Relaxed crystal structures

Mn2WO7 (Immm), relaxed in r2SCAN+U+rVV10:
{"group": "Immm", "cell": {"a": 2.889, "b": 3.772, "c": 20.137}, "sites": [["Mn", "4i", 0, 0, 0.2968], ["W", "2a", 0, 0, 0], ["O", "2d", 0.5, 0, 0.5], ["O", "4j", 0.5, 0, 0.0625], ["O", "4j", 0.5, 0, 0.2261], ["O", "4j", 0.5, 0, 0.3491]]}

Mn2WO7 (P21/c), relaxed in r2SCAN+U+rVV10:
{"group": "P2_1/n", "cell": {"a": 16.739, "b": 4.569, "c": 5.204, "beta": 88.58}, "sites": [["Mn", "4e", 0.25, 0.7524, -0.0073], ["Mn", "4e", 0.1108, 0.2496, 0.202], ["W", "4e", 0.0913, 0.7569, 0.7045], ["O", "4e", 0.212, 0.0837, 0.1968], ["O", "4e", 0.211, 0.9257, 0.6966], ["O", "4e", 0.1473, 0.4277, 0.5085], ["O", "4e", 0.1479, 0.5744, 1.0021], ["O", "4e", 0.0746, 0.0707, 0.9119], ["O", "4e", 0.0765, 0.9401, 0.4041], ["O", "4e", -0.0051, 0.5916, 0.7504]]}

Mn2WO7 (P21/c), relaxed in r2SCAN+U+rVV10:
{"group": "P2_1/n", "cell": {"a": 4.459, "b": 16.822, "c": 5.325, "beta": 89.96}, "sites": [["Mn", "4e", 0.7503, 0.2501, 0.0126], ["Mn", "4e", 0.2448, 0.1093, 0.2214], ["W", "4e", 0.7531, 0.0916, 0.7234], ["O", "4e", 0.028, 0.2045, 0.247], ["O", "4e", 0.9765, 0.2055, 0.7469], ["O", "4e", 0.4552, 0.1512, 0.5013], ["O", "4e", 0.5401, 0.1522, 0.9942], ["O", "4e", 0.0451, 0.0708, 0.9501], ["O", "4e", 0.9637, 0.0723, 0.4427], ["O", "4e", 0.576, -0.0041, 0.7509]]}

Mn2WO7 (P3c1), relaxed in r2SCAN+U+rVV10:
{"group": "P3c1", "cell": {"a": 4.795, "c": 30.16}, "sites": [["Mn", "2b", "1/3", "2/3", 0], ["Mn", "2c", "2/3", "1/3", -0.0008], ["W", "2a", 0, 0, 0.0768], ["Mn", "2b", "1/3", "2/3", 0.1444], ["Mn", "2a", 0, 0, 0.2116], ["Mn", "2c", "2/3", "1/3", 0.212], ["W", "2b", "1/3", "2/3", 0.2891], ["Mn", "2c", "2/3", "1/3", 0.3558], ["W", "2a", 0, 0, 0.4225], ["O", "6d", 0.3415, 0.0025, 0.0335], ["O", "6d", 0.6601, 0.9628, 0.1072], ["O", "6d", 0.3362, 0.0084, 0.1779], ["O", "6d", 0.6752, 0.0063, 0.2458], ["O", "6d", 0.3682, 0.0049, 0.3195], ["O", "6d", 0.6967, 0.0349, 0.392], ["O", "6d", 0.3387, -0.0024, 0.4656]]}

Mn2WO7 (C2/c), relaxed in r2SCAN+U+rVV10:
{"group": "C2/c", "cell": {"a": 4.802, "b": 19.419, "c": 8.707, "beta": 90.12}, "sites": [["Mn", "4e", 0, -0.0008, 0.25], ["Mn", "4e", 0, 0.5721, 0.25], ["Mn", "4e", 0, 0.4243, 0.25], ["Mn", "4e", 0, 0.7148, 0.25], ["W", "8f", 0.9869, 0.1503, 0.995], ["O", "8f", 0.8556, 0.7839, 0.1234], ["O", "8f", 0.3191, 0.863, 0.1216], ["O", "8f", 0.828, 0.9281, 0.1277], ["O", "8f", 0.3341, -0.0012, 0.1425], ["O", "8f", 0.8324, 0.0685, 0.1315], ["O", "8f", 0.3355, 0.1429, 0.1298], ["O", "8f", 0.8171, 0.2081, 0.1279]]}

Mn2WO7 (C2/c), relaxed in r2SCAN+U+rVV10:
{"group": "C2/c", "cell": {"a": 4.551, "b": 19.988, "c": 8.764, "beta": 90.2}, "sites": [["Mn", "4a", 0, 0, 0], ["Mn", "4e", 0, 0.5696, 0.25], ["Mn", "4e", 0, 0.429, 0.25], ["Mn", "4e", 0, 0.7136, 0.25], ["W", "8f", 0.9941, 0.1536, 0.9877], ["O", "8f", 0.839, 0.7823, 0.1276], ["O", "8f", 0.3111, 0.8632, 0.139], ["O", "8f", 0.8125, 0.9285, 0.1028], ["O", "8f", 0.3198, -0.0006, 0.144], ["O", "8f", 0.8254, 0.0706, 0.11], ["O", "8f", 0.3302, 0.1424, 0.1383], ["O", "8f", 0.8148, 0.2085, 0.1206]]}

Mn2WO7 (C2/m), relaxed in r2SCAN+U+rVV10:
{"group": "C2/m", "cell": {"a": 10.91, "b": 5.606, "c": 9.587, "beta": 125.23}, "sites": [["Mn", "4e", 0.25, 0.25, 0], ["Mn", "4i", 0.2498, 0, 0.2573], ["W", "4i", 0.5451, 0, 0.2795], ["O", "4i", 0.3742, 0, 0.0169], ["O", "4i", 0.1418, 0, 0.0162], ["O", "8j", 0.371, 0.2222, 0.2425], ["O", "8j", 0.6309, 0.252, 0.2562], ["O", "4i", 0.6309, 0, 0.5038]]}

Mn2WO7 (Cc), relaxed in r2SCAN+U+rVV10:
{"group": "Cc", "cell": {"a": 11.891, "b": 4.779, "c": 7.005, "beta": 94.86}, "sites": [["W", "4a", 0.003, -0.0079, 0.018], ["Mn", "4a", 0.7938, 0.4928, 0.4213], ["Mn", "4a", 0.2125, 0.507, 0.5836], ["O", "4a", 0.0008, 0.8521, 0.2568], ["O", "4a", 0.078, 0.3176, 0.0993], ["O", "4a", 0.9283, 0.6802, 0.9054], ["O", "4a", 0.1506, 0.8264, 0.9734], ["O", "4a", 0.8543, 0.1741, 0.0337], ["O", "4a", 0.2186, 0.3344, 0.8368], ["O", "4a", 0.787, 0.6656, 0.1682]]}

Mn2WO7 (P21/c), relaxed in r2SCAN+U+rVV10:
{"group": "P2_1/c", "cell": {"a": 17.108, "b": 4.495, "c": 5.331, "beta": 90.97}, "sites": [["Mn", "4e", 0.0695, -0.0057, 0.8524], ["Mn", "4e", 0.2064, 0.012, 0.5599], ["W", "4e", 0.3648, -0.0178, 0.2653], ["O", "4e", 0.028, 0.6909, 0.6391], ["O", "4e", 0.11, 0.3078, 0.0675], ["O", "4e", 0.1663, 0.6931, 0.3429], ["O", "4e", 0.2496, 0.3018, 0.7776], ["O", "4e", 0.3056, 0.6992, 0.053], ["O", "4e", 0.3911, 0.2775, 0.5037], ["O", "4e", 0.4462, 0.7716, 0.3043]]}

Mn2WO7 (P-1), relaxed in r2SCAN+U+rVV10:
{"group": "P-1", "cell": {"a": 33.197, "b": 4.624, "c": 5.224, "alpha": 90.03, "beta": 88.13, "gamma": 89.89}, "sites": [["W", "1a", 0, 0, 0], ["W", "1g", 0, 0.5, 0.5], ["W", "2i", 0.1032, -0.021, 0.9049], ["W", "2i", 0.1134, 0.4774, 0.4125], ["W", "2i", 0.21, 0.0118, 0.8172], ["Mn", "2i", 0.2169, 0.501, 0.3163], ["Mn", "2i", 0.2882, 0.0052, 0.1094], ["Mn", "2i", 0.2882, 0.4985, 0.6128], ["Mn", "2i", 0.3585, 0.0005, 0.4069], ["Mn", "2i", 0.3587, 0.5039, 0.9066], ["Mn", "2i", 0.4293, 0.0016, 0.7032], ["Mn", "2i", 0.4293, 0.5004, 0.2035], ["Mn", "1d", 0.5, 0, 0], ["Mn", "1h", 0.5, 0.5, 0.5], ["O", "2i", 0.0146, 0.8326, 0.3088], ["O", "2i", 0.0152, 0.6725, 0.8137], ["O", "2i", 0.0538, 0.1498, 0.9553], ["O", "2i", 0.0541, 0.3758, 0.4552], ["O", "2i", 0.0933, 0.8225, 0.596], ["O", "2i", 0.0931, 0.6676, 0.1031], ["O", "2i", 0.1236, 0.1644, 0.2135], ["O", "2i", 0.124, 0.317, 0.7242], ["O", "2i", 0.1615, 0.8448, 0.8657], ["O", "2i", 0.1631, 0.639, 0.3662], ["O", "2i", 0.2, 0.3185, 0.0267], ["O", "2i", 0.2013, 0.1903, 0.519], ["O", "2i", 0.2364, 0.6784, 0.619], ["O", "2i", 0.2368, 0.8222, 0.1155], ["O", "2i", 0.2687, 0.3328, 0.3088], ["O", "2i", 0.269, 0.1766, 0.8103], ["O", "2i", 0.3079, 0.6797, 0.9084], ["O", "2i", 0.3076, 0.8272, 0.4084], ["O", "2i", 0.3391, 0.3267, 0.6087], ["O", "2i", 0.3389, 0.1795, 0.1098], ["O", "2i", 0.3784, 0.6793, 0.2045], ["O", "2i", 0.3785, 0.8244, 0.7045], ["O", "2i", 0.4095, 0.3228, 0.9063], ["O", "2i", 0.4095, 0.1797, 0.4062], ["O", "2i", 0.4492, 0.6793, 0.5001], ["O", "2i", 0.4492, 0.8221, 0], ["O", "2i", 0.4801, 0.3215, 0.2032], ["O", "2i", 0.4802, 0.1791, 0.7032]]}

Mn2WO7 (P21/c), relaxed in r2SCAN+U+rVV10:
{"group": "P2_1/c", "cell": {"a": 24.145, "b": 4.843, "c": 6.927, "beta": 85.21}, "sites": [["W", "4e", 0.0585, 0.8129, 0.2272], ["W", "4e", 0.1674, 0.1907, 0.6403], ["Mn", "4e", 0.2762, 0.7588, 0.0666], ["Mn", "4e", 0.3125, 0.253, 0.2275], ["Mn", "4e", 0.4124, 0.7487, 0.6356], ["Mn", "4e", 0.4504, 0.2507, 0.7963], ["O", "4e", 0.0134, 0.0848, 0.3105], ["O", "4e", 0.0558, 0.6145, 0.4624], ["O", "4e", 0.0999, 0.043, 0.6273], ["O", "4e", 0.1258, 0.5395, 0.7438], ["O", "4e", 0.1712, 0.1141, 0.9055], ["O", "4e", 0.2065, 0.5987, 0.0501], ["O", "4e", 0.2442, 0.0848, 0.1779], ["O", "4e", 0.2779, 0.583, 0.3127], ["O", "4e", 0.3103, 0.0778, 0.4821], ["O", "4e", 0.3425, 0.5727, 0.6119], ["O", "4e", 0.3833, 0.0768, 0.7516], ["O", "4e", 0.4151, 0.581, 0.8809], ["O", "4e", 0.4478, 0.0811, 0.051], ["O", "4e", 0.4793, 0.5774, 0.18]]}

Mn2WO7 (P21/c), relaxed in r2SCAN+U+rVV10:
{"group": "P2_1/c", "cell": {"a": 12.029, "b": 4.834, "c": 6.936, "beta": 85.46}, "sites": [["W", "4e", 0.1086, 0.6963, 0.2048], ["Mn", "4e", 0.3264, 0.2575, 0.6335], ["Mn", "4e", 0.399, 0.7528, 0.795], ["O", "4e", 0.0276, 0.0498, 0.3072], ["O", "4e", 0.1159, 0.6133, 0.4695], ["O", "4e", 0.1867, 0.0952, 0.6161], ["O", "4e", 0.2624, 0.5836, 0.7444], ["O", "4e", 0.3295, 0.083, 0.8796], ["O", "4e", 0.3947, 0.5789, 0.0495], ["O", "4e", 0.4597, 0.0732, 0.1801]]}

Mn2WO7 (P3), relaxed in r2SCAN+U+rVV10:
{"group": "P3", "cell": {"a": 4.801, "c": 30.131}, "sites": [["Mn", "1a", 0, 0, 0], ["Mn", "1b", "1/3", "2/3", 0.0675], ["Mn", "1c", "2/3", "1/3", 0.0676], ["Mn", "1a", 0, 0, 0.1358], ["Mn", "1b", "1/3", "2/3", 0.2036], ["Mn", "1c", "2/3", "1/3", 0.2036], ["Mn", "1a", 0, 0, 0.2715], ["Mn", "1b", "1/3", "2/3", 0.3397], ["Mn", "1c", "2/3", "1/3", 0.3398], ["Mn", "1a", 0, 0, 0.4079], ["Mn", "1b", "1/3", "2/3", 0.4759], ["Mn", "1c", "2/3", "1/3", 0.4756], ["W", "1a", 0, 0, 0.5528], ["W", "1b", "1/3", "2/3", 0.6294], ["W", "1c", "2/3", "1/3", 0.7052], ["W", "1a", 0, 0, 0.7811], ["W", "1b", "1/3", "2/3", 0.8569], ["W", "1c", "2/3", "1/3", 0.9329], ["O", "3d", 0.3418, -0.0014, 0.0333], ["O", "3d", 0.6643, 0.0003, 0.101], ["O", "3d", 0.3372, -0.0002, 0.1701], ["O", "3d", 0.6628, -0.0001, 0.2371], ["O", "3d", 0.3371, -0.0005, 0.306], ["O", "3d", 0.6624, 0.0005, 0.3735], ["O", "3d", 0.3344, -0.0007, 0.4426], ["O", "3d", 0.6579, 0.0015, 0.51], ["O", "3d", 0.2981, 0.9626, 0.584], ["O", "3d", 0.6363, 0.0058, 0.6596], ["O", "3d", 0.3276, 0.0303, 0.7355], ["O", "3d", 0.661, 0.964, 0.8113], ["O", "3d", 0.3709, 0.0061, 0.8872], ["O", "3d", 0.704, 0.0268, 0.9624]]}

Mn2WO7 (P-1), relaxed in r2SCAN+U+rVV10:
{"group": "P-1", "cell": {"a": 8.665, "b": 4.574, "c": 5.205, "alpha": 90.01, "beta": 88.62, "gamma": 74.52}, "sites": [["Mn", "1e", 0.5, 0.5, 0], ["Mn", "1f", 0.5, 0, 0.5], ["Mn", "2i", 0.219, 0.1403, 0.2021], ["W", "2i", 0.1849, 0.6654, 0.7036], ["O", "2i", 0.4232, 0.8717, 0.1947], ["O", "2i", 0.4237, 0.7104, 0.6974], ["O", "2i", 0.2937, 0.2784, 0.5084], ["O", "2i", 0.296, 0.4247, 0.0035], ["O", "2i", 0.1494, 0.996, 0.9112], ["O", "2i", 0.1528, 0.8631, 0.4033], ["O", "2i", 0.9916, 0.5959, 0.7507]]}

Mn2WO7 (P21), relaxed in r2SCAN+U+rVV10:
{"group": "P2_1", "cell": {"a": 33.873, "b": 4.592, "c": 5.194, "beta": 88.07}, "sites": [["W", "2a", 0.9891, 0.0206, 0.7522], ["W", "2a", 0.1018, 1.0308, 0.6653], ["W", "2a", 0.1226, 0.535, 0.1622], ["W", "2a", 0.2125, 0.0348, 0.5732], ["Mn", "2a", 0.2231, 0.5259, 0.0693], ["Mn", "2a", 0.2917, 0.034, 0.8589], ["Mn", "2a", 0.2915, 0.5276, 0.3692], ["Mn", "2a", 0.3606, 0.0305, 0.1589], ["Mn", "2a", 0.3611, 0.534, 0.6587], ["Mn", "2a", 0.4305, 0.0332, 0.454], ["Mn", "2a", 0.4305, 0.5313, 0.9551], ["Mn", "2a", 0.5, 0.0322, 0.75], ["O", "2a", 0.0146, 0.847, 0.047], ["O", "2a", 0.0149, 0.7105, 0.5583], ["O", "2a", 0.0542, 0.169, 0.706], ["O", "2a", 0.0584, 0.3841, 0.2077], ["O", "2a", 0.0967, 0.8451, 0.3532], ["O", "2a", 0.097, 0.707, 0.8682], ["O", "2a", 0.1266, 0.2106, 0.9619], ["O", "2a", 0.1266, 0.3464, 0.471], ["O", "2a", 0.1651, 0.8815, 0.6196], ["O", "2a", 0.1701, 0.6853, 0.1201], ["O", "2a", 0.2046, 0.3503, 0.7816], ["O", "2a", 0.2051, 0.2207, 0.2721], ["O", "2a", 0.2406, 0.7085, 0.3735], ["O", "2a", 0.2409, 0.8522, 0.8677], ["O", "2a", 0.2726, 0.361, 0.0622], ["O", "2a", 0.2724, 0.2082, 0.5641], ["O", "2a", 0.311, 0.7093, 0.6623], ["O", "2a", 0.3108, 0.8569, 0.1614], ["O", "2a", 0.3415, 0.3569, 0.361], ["O", "2a", 0.3414, 0.2095, 0.8609], ["O", "2a", 0.3805, 0.7099, 0.9571], ["O", "2a", 0.3805, 0.855, 0.4571], ["O", "2a", 0.4108, 0.3542, 0.6569], ["O", "2a", 0.4108, 0.2106, 0.1569], ["O", "2a", 0.4501, 0.7111, 0.2511], ["O", "2a", 0.4501, 0.8536, 0.7509], ["O", "2a", 0.4804, 0.3537, 0.9534], ["O", "2a", 0.4803, 0.2109, 0.4532]]}

Mn2WO7 (P21/c), relaxed in r2SCAN+U+rVV10:
{"group": "P2_1/c", "cell": {"a": 9.609, "b": 4.586, "c": 9.568, "beta": 99.04}, "sites": [["Mn", "4e", 0.0662, 0.0034, 0.1435], ["Mn", "4e", 0.1997, 0.0101, 0.4335], ["W", "4e", 0.3566, 0.5151, 0.2297], ["O", "4e", 0.0463, 0.1832, 0.315], ["O", "4e", 0.0826, 0.6865, 0.4721], ["O", "4e", 0.1919, 0.2004, 0.6057], ["O", "4e", 0.2198, 0.6845, 0.7618], ["O", "4e", 0.3153, 0.2027, 0.8764], ["O", "4e", 0.348, 0.6639, 0.0466], ["O", "4e", 0.4929, 0.2258, 0.1848]]}
